Relaxed structures: AlP0.125Sb0.875/GaAs0.5Sb0.5 on InP(001)

Each layer is strained to the substrate's lattice, and an alloy is one quasirandom cell.

A superlattice of the two layers (Al24As14Ga24P4Sb30), relaxed in r2SCAN:
96
Lattice="8.3226 0 0 0 8.3226 0 0 0 36.3611" pbc="T T T"
Al 4.154 4.048 0.707
Al 0.017 4.13 0.696
Al 0.131 0.049 0.863
Al 4.034 0.096 0.887
P 2.094 0.07 2.321
Sb 6.236 0.054 2.346
Sb 2.093 4.129 2.32
Sb 6.236 4.099 2.304
Al 2.098 6.408 3.691
Al 6.237 6.23 3.834
Al 2.192 1.954 3.868
Al 6.101 2.081 4.016
Sb 0.022 2.065 5.418
P 4.115 2.056 5.381
Sb 0.043 6.263 5.366
Sb 4.126 6.256 5.381
Al 4.133 4.007 6.831
Al 4.154 0.145 6.854
Al 0.022 4.174 6.983
Al 8.32 8.313 7.01
Sb 2.118 0.016 8.542
Sb 6.197 0.019 8.538
Sb 2.12 4.143 8.542
Sb 6.202 4.145 8.541
Al 2.105 6.239 10.137
Al 2.085 2.082 10.158
Al 6.242 2.059 10.189
Al 6.217 6.266 10.166
Sb 0.026 2.05 11.78
Sb 4.141 2.051 11.785
Sb 0.024 6.274 11.787
Sb 4.138 6.278 11.788
Al 4.161 4.166 13.33
Al 0.003 4.14 13.361
Al 0.171 0.028 13.481
Al 4.009 0.003 13.453
P 2.115 0.039 14.944
Sb 6.229 0.03 14.894
Sb 2.104 4.142 14.956
Sb 6.221 4.121 14.959
Al 2.087 6.404 16.35
Al 2.232 1.942 16.479
Al 6.253 6.269 16.465
Al 6.069 2.036 16.593
Sb 0.01 2.033 17.958
P 4.133 2.02 18.005
Sb 0.032 6.292 18.024
Sb 4.143 6.271 18.003
Ga 4.2 4.011 19.405
Ga 4.161 0.116 19.519
Ga 8.271 4.125 19.503
Ga 8.319 0.042 19.631
As 6.222 4.112 20.888
As 6.222 0.04 20.954
As 2.093 0.051 20.972
Sb 2.093 4.122 20.998
Ga 6.264 6.231 22.265
Ga 6.242 2.082 22.379
Ga 2.028 6.361 22.394
Ga 2.08 1.972 22.51
As 8.273 6.274 23.75
As 4.198 2.039 23.84
As 8.285 2.053 23.819
Sb 4.187 6.265 23.884
Ga 8.31 4.175 25.135
Ga 8.222 8.316 25.233
Ga 4.161 4.029 25.279
Ga 4.273 0.114 25.383
Sb 2.045 0.031 26.808
As 6.292 0.041 26.789
Sb 2.033 4.124 26.795
Sb 6.28 4.135 26.795
Ga 6.247 6.361 28.216
Ga 6.352 1.975 28.329
Ga 2.083 6.234 28.341
Ga 1.958 2.081 28.45
As 8.272 2.043 29.878
Sb 4.198 2.056 29.874
Sb 4.211 6.272 29.871
Sb 8.28 6.264 29.859
Ga 8.195 4.052 31.307
Ga 8.319 0.094 31.396
Ga 4.318 4.164 31.427
Ga 4.163 0.003 31.508
As 2.039 0.035 32.83
As 6.285 0.025 32.84
Sb 2.053 4.144 32.781
As 6.301 4.134 32.907
Ga 1.954 6.333 34.233
Ga 6.366 6.289 34.241
Ga 2.076 2.009 34.312
Ga 6.262 2.03 34.312
As 0.026 2.038 35.721
As 4.149 2.018 35.692
Sb 4.146 6.285 35.676
As 0.02 6.295 35.774
